Relaxed crystal structures

Ba16HfSn7O32 (C2/m), relaxed in r2SCANh:
{"group": "C2/m", "cell": {"a": 14.557, "b": 11.721, "c": 11.03, "beta": 103.41}, "sites": [["Ba", "4i", 0.015, 0, 0.3241], ["Ba", "4i", 0.2355, 0, 0.1773], ["Ba", "4i", 0.2658, 0, 0.8227], ["Ba", "4i", 0.4844, 0, 0.6768], ["Ba", "8j", 0.1103, 0.2508, 0.9265], ["Ba", "8j", 0.1405, 0.25, 0.573], ["Hf", "2a", 0, 0, 0], ["Sn", "2b", 0, 0.5, 0], ["Sn", "4i", 0.25, 0, 0.4999], ["Sn", "8j", 0.1248, 0.2498, 0.2499], ["O", "4i", 0.1179, 0, 0.9217], ["O", "4i", 0.1339, 0, 0.5769], ["O", "4i", 0.366, 0, 0.4225], ["O", "4i", 0.3843, 0, 0.0779], ["O", "8j", 0.0088, 0.2499, 0.3274], ["O", "8j", 0.0624, 0.1251, 0.1252], ["O", "8j", 0.0624, 0.3748, 0.1248], ["O", "8j", 0.1874, 0.1249, 0.3749], ["O", "8j", 0.1874, 0.3748, 0.3753], ["O", "8j", 0.2409, 0.2493, 0.1726]]}

Ba15MgSn8O32 (Cm), relaxed in r2SCANh:
{"group": "Cm", "cell": {"a": 14.529, "b": 11.703, "c": 11.009, "beta": 103.37}, "sites": [["Ba", "2a", 0, 0, 0], ["Ba", "2a", 0.0231, 0, 0.6493], ["Ba", "2a", 0.2419, 0, 0.5009], ["Ba", "2a", 0.2725, 0, 0.1495], ["Ba", "2a", 0.4976, 0, 0.0075], ["Ba", "2a", 0.5227, 0, 0.6487], ["Ba", "2a", 0.7417, 0, 0.4951], ["Ba", "4b", 0.1204, 0.2563, 0.2518], ["Ba", "4b", 0.1478, 0.2514, 0.9008], ["Ba", "4b", 0.3678, 0.2503, 0.7518], ["Ba", "4b", 0.3968, 0.2517, 0.3985], ["Mg", "2a", 0.8247, 0, 0.1132], ["Sn", "2a", 0.0057, 0, 0.3281], ["Sn", "2a", 0.2593, 0, 0.8243], ["Sn", "2a", 0.5074, 0, 0.327], ["Sn", "2a", 0.7547, 0, 0.8258], ["Sn", "4b", 0.1329, 0.25, 0.5756], ["Sn", "4b", 0.3799, 0.2489, 0.0776], ["O", "2a", 0.116, 0, 0.241], ["O", "2a", 0.1448, 0, 0.9046], ["O", "2a", 0.3731, 0, 0.7436], ["O", "2a", 0.3899, 0, 0.4005], ["O", "2a", 0.6227, 0, 0.2513], ["O", "2a", 0.6325, 0, 0.8887], ["O", "2a", 0.8763, 0, 0.7605], ["O", "2a", 0.8993, 0, 0.4215], ["O", "4b", 0.0172, 0.2489, 0.6545], ["O", "4b", 0.0693, 0.3752, 0.4533], ["O", "4b", 0.0715, 0.1274, 0.4463], ["O", "4b", 0.1948, 0.1245, 0.6997], ["O", "4b", 0.1992, 0.3725, 0.7021], ["O", "4b", 0.2493, 0.2505, 0.498], ["O", "4b", 0.2641, 0.2351, 0.1522], ["O", "4b", 0.313, 0.3846, 0.968], ["O", "4b", 0.3229, 0.127, 0.9463], ["O", "4b", 0.427, 0.3851, 0.1988], ["O", "4b", 0.4475, 0.1273, 0.2013], ["O", "4b", 0.4962, 0.2584, 0.0008]]}

Ba16Sn7GeO32 (C2/m), relaxed in r2SCANh:
{"group": "C2/m", "cell": {"a": 14.495, "b": 11.658, "c": 10.977, "beta": 103.48}, "sites": [["Ba", "4i", 0.0145, 0, 0.3222], ["Ba", "4i", 0.2349, 0, 0.1757], ["Ba", "4i", 0.2677, 0, 0.8263], ["Ba", "4i", 0.4854, 0, 0.6809], ["Ba", "8j", 0.1087, 0.2537, 0.9277], ["Ba", "8j", 0.1405, 0.2502, 0.5733], ["Sn", "2a", 0, 0, 0], ["Sn", "4i", 0.2494, 0, 0.499], ["Sn", "8j", 0.124, 0.2522, 0.248], ["Ge", "2b", 0, 0.5, 0], ["O", "4i", 0.117, 0, 0.9241], ["O", "4i", 0.133, 0, 0.5759], ["O", "4i", 0.3647, 0, 0.4196], ["O", "4i", 0.3931, 0, 0.0716], ["O", "8j", 0.008, 0.2523, 0.3255], ["O", "8j", 0.0601, 0.3804, 0.1196], ["O", "8j", 0.0623, 0.1256, 0.1249], ["O", "8j", 0.1869, 0.1258, 0.3736], ["O", "8j", 0.1873, 0.3756, 0.3744], ["O", "8j", 0.2401, 0.2507, 0.1707]]}

Ba2HfTiO6 (Fm-3m), no spin, relaxed in r2SCANh:
{"group": "Fm-3m", "cell": {"a": 8.146}, "sites": [["Ba", "8c", 0.25, 0.25, 0.25], ["Ti", "4a", 0, 0, 0], ["Hf", "4b", 0.5, 0.5, 0.5], ["O", "24e", 0.2434, 0, 0]]}

Ba15CaSn8O32 (Cm), relaxed in r2SCANh:
{"group": "Cm", "cell": {"a": 14.471, "b": 11.695, "c": 10.99, "beta": 103.22}, "sites": [["Ba", "2a", 0, 0, 0], ["Ba", "2a", 0.0277, 0, 0.6438], ["Ba", "2a", 0.2478, 0, 0.4954], ["Ba", "2a", 0.4975, 0, 0.9985], ["Ba", "2a", 0.528, 0, 0.6456], ["Ba", "2a", 0.7475, 0, 0.498], ["Ba", "2a", 0.7784, 0, 0.1454], ["Ba", "4b", 0.1239, 0.2477, 0.2476], ["Ba", "4b", 0.1527, 0.2487, 0.8966], ["Ba", "4b", 0.3722, 0.2498, 0.749], ["Ba", "4b", 0.4022, 0.2495, 0.3937], ["Ca", "2a", 0.2931, 0, 0.1398], ["Sn", "2a", 0.0151, 0, 0.3201], ["Sn", "2a", 0.2616, 0, 0.8234], ["Sn", "2a", 0.5117, 0, 0.3213], ["Sn", "2a", 0.7627, 0, 0.8221], ["Sn", "4b", 0.1376, 0.25, 0.5717], ["Sn", "4b", 0.3868, 0.2491, 0.0723], ["O", "2a", 0.1341, 0, 0.2408], ["O", "2a", 0.1447, 0, 0.8993], ["O", "2a", 0.3796, 0, 0.7484], ["O", "2a", 0.3936, 0, 0.3952], ["O", "2a", 0.6277, 0, 0.2426], ["O", "2a", 0.6465, 0, 0.8999], ["O", "2a", 0.8788, 0, 0.7439], ["O", "2a", 0.8974, 0, 0.3974], ["O", "4b", 0.0025, 0.2531, 0.9936], ["O", "4b", 0.0207, 0.2493, 0.6486], ["O", "4b", 0.0742, 0.3748, 0.446], ["O", "4b", 0.0767, 0.1246, 0.4457], ["O", "4b", 0.1994, 0.3753, 0.6968], ["O", "4b", 0.2008, 0.1257, 0.6978], ["O", "4b", 0.2544, 0.2512, 0.4948], ["O", "4b", 0.2714, 0.2495, 0.1512], ["O", "4b", 0.3218, 0.1205, 0.955], ["O", "4b", 0.3249, 0.374, 0.9468], ["O", "4b", 0.4437, 0.1206, 0.1949], ["O", "4b", 0.452, 0.3744, 0.1962]]}

Ba16TiSn7O32 (C2/m), relaxed in r2SCANh:
{"group": "C2/m", "cell": {"a": 14.522, "b": 11.668, "c": 10.99, "beta": 103.54}, "sites": [["Ba", "4i", 0.0143, 0, 0.3202], ["Ba", "4i", 0.233, 0, 0.174], ["Ba", "4i", 0.2658, 0, 0.8236], ["Ba", "4i", 0.4853, 0, 0.6776], ["Ba", "8j", 0.1093, 0.247, 0.9274], ["Ba", "8j", 0.1405, 0.2498, 0.5732], ["Ti", "2a", 0, 0, 0], ["Sn", "2b", 0, 0.5, 0], ["Sn", "4i", 0.2504, 0, 0.5005], ["Sn", "8j", 0.1241, 0.2482, 0.2485], ["O", "4i", 0.1115, 0, 0.9255], ["O", "4i", 0.135, 0, 0.5792], ["O", "4i", 0.3667, 0, 0.4236], ["O", "4i", 0.3835, 0, 0.0765], ["O", "8j", 0.008, 0.248, 0.3257], ["O", "8j", 0.0605, 0.1209, 0.1209], ["O", "8j", 0.0621, 0.3742, 0.1248], ["O", "8j", 0.1872, 0.1244, 0.3743], ["O", "8j", 0.1869, 0.3742, 0.3743], ["O", "8j", 0.2401, 0.2489, 0.171]]}

Ba16ZrSn7O32 (C2/m), relaxed in r2SCANh:
{"group": "C2/m", "cell": {"a": 14.557, "b": 11.731, "c": 11.035, "beta": 103.37}, "sites": [["Ba", "4i", 0.0152, 0, 0.3244], ["Ba", "4i", 0.2356, 0, 0.1776], ["Ba", "4i", 0.2659, 0, 0.8225], ["Ba", "4i", 0.4843, 0, 0.6767], ["Ba", "8j", 0.1103, 0.2511, 0.9265], ["Ba", "8j", 0.1405, 0.2501, 0.573], ["Zr", "2a", 0, 0, 0], ["Sn", "2b", 0, 0.5, 0], ["Sn", "4i", 0.2499, 0, 0.4998], ["Sn", "8j", 0.125, 0.2501, 0.2502], ["O", "4i", 0.1185, 0, 0.9214], ["O", "4i", 0.1337, 0, 0.5767], ["O", "4i", 0.3659, 0, 0.4223], ["O", "4i", 0.3843, 0, 0.078], ["O", "8j", 0.0089, 0.2502, 0.3277], ["O", "8j", 0.0624, 0.3749, 0.1248], ["O", "8j", 0.0627, 0.1257, 0.1259], ["O", "8j", 0.1874, 0.1249, 0.375], ["O", "8j", 0.1875, 0.3749, 0.3754], ["O", "8j", 0.2411, 0.2495, 0.1728]]}

Ba15SrSn8O32 (Cm), relaxed in r2SCANh:
{"group": "Cm", "cell": {"a": 14.492, "b": 11.704, "c": 10.998, "beta": 103.24}, "sites": [["Ba", "2a", 0, 0, 0], ["Ba", "2a", 0.029, 0, 0.6444], ["Ba", "2a", 0.249, 0, 0.4983], ["Ba", "2a", 0.2803, 0, 0.1453], ["Ba", "2a", 0.4995, 0, 0.9983], ["Ba", "2a", 0.5302, 0, 0.6451], ["Ba", "2a", 0.7798, 0, 0.1464], ["Ba", "4b", 0.125, 0.2505, 0.2496], ["Ba", "4b", 0.1554, 0.2501, 0.8947], ["Ba", "4b", 0.3745, 0.2509, 0.7476], ["Ba", "4b", 0.4045, 0.251, 0.3956], ["Sr", "2a", 0.7449, 0, 0.5014], ["Sn", "2a", 0.0132, 0, 0.3231], ["Sn", "2a", 0.265, 0, 0.8214], ["Sn", "2a", 0.5155, 0, 0.3226], ["Sn", "2a", 0.7651, 0, 0.8209], ["Sn", "4b", 0.1401, 0.2509, 0.5717], ["Sn", "4b", 0.39, 0.25, 0.0718], ["O", "2a", 0.1301, 0, 0.2449], ["O", "2a", 0.1486, 0, 0.8989], ["O", "2a", 0.3813, 0, 0.744], ["O", "2a", 0.3985, 0, 0.3994], ["O", "2a", 0.6338, 0, 0.249], ["O", "2a", 0.6487, 0, 0.8988], ["O", "2a", 0.8796, 0, 0.7397], ["O", "2a", 0.8953, 0, 0.4025], ["O", "4b", 0.0068, 0.2494, 0.9951], ["O", "4b", 0.0241, 0.2507, 0.65], ["O", "4b", 0.0768, 0.1252, 0.4471], ["O", "4b", 0.0793, 0.3768, 0.4481], ["O", "4b", 0.203, 0.1255, 0.6961], ["O", "4b", 0.203, 0.3769, 0.694], ["O", "4b", 0.256, 0.2535, 0.4933], ["O", "4b", 0.2734, 0.2493, 0.1487], ["O", "4b", 0.3278, 0.1249, 0.9467], ["O", "4b", 0.3279, 0.375, 0.9459], ["O", "4b", 0.4512, 0.3753, 0.1979], ["O", "4b", 0.4533, 0.1249, 0.197]]}
